Relaxed structures from a DFT study of a free-standing (111) film of 2 cation layers cut from monoclinic (P21/c) ZrO2; bare

They can include metastable forms, forms that only their symmetry keeps from distorting, and reference structures, such as a clean host or a free molecule. Many lattices were held, and may come from another functional. Learned potentials proposed many of the starting structures, and made any amorphous part.

A film (16 O and 8 Zr atoms), relaxed in r2SCAN+rVV10:
24
Lattice="7.3283 0 0 -3.1496 6.743 0 0 0 19" pbc="T T F"
O -1.174 6.029 7.005
O -0.321 1.275 7.289
O 1.772 5.402 7.294
O 3.495 2.055 7.498
Zr 1.652 1.033 7.874
Zr 5.256 0.693 7.99
Zr -0.075 4.852 8.205
Zr 3.206 4.105 8.328
O 1.335 3.188 8.605
O 5.322 4.02 8.682
O 0.152 6.657 9.11
O 3.223 6.023 9.196
O 5.38 1.564 9.804
O 1.124 0.93 9.889
O 3.283 3.566 10.317
O -0.058 4.399 10.394
Zr 5.399 3.482 10.672
Zr 1.351 2.733 10.795
Zr 6.497 0.151 11.009
Zr -0.376 6.553 11.126
O -2.219 5.531 11.501
O -0.497 2.185 11.705
O 1.596 6.312 11.711
O 2.45 1.557 11.995
